Relaxed crystal structures

Hf3Al (P63/mmc), relaxed in r2SCAN:
{"group": "P6_3/mmc", "cell": {"a": 6.137, "c": 4.971}, "sites": [["Hf", "6h", 0.8295, 0.659, 0.25], ["Al", "2c", "1/3", "2/3", 0.25]]}

Ce3Al (Pm-3m), relaxed in r2SCAN:
{"group": "Pm-3m", "cell": {"a": 4.742}, "sites": [["Ce", "3c", 0, 0.5, 0.5], ["Al", "1a", 0, 0, 0]]}

Zr3Al (I4/mmm), relaxed in r2SCAN:
{"group": "I4/mmm", "cell": {"a": 4.295, "c": 9.185}, "sites": [["Zr", "2a", 0, 0, 0], ["Zr", "4d", 0, 0.5, 0.25], ["Al", "2b", 0, 0, 0.5]]}

Zr3Al (P63/mmc), relaxed in r2SCAN:
{"group": "P6_3/mmc", "cell": {"a": 6.204, "c": 5.061}, "sites": [["Zr", "6h", 0.8279, 0.6558, 0.25], ["Al", "2c", "1/3", "2/3", 0.25]]}
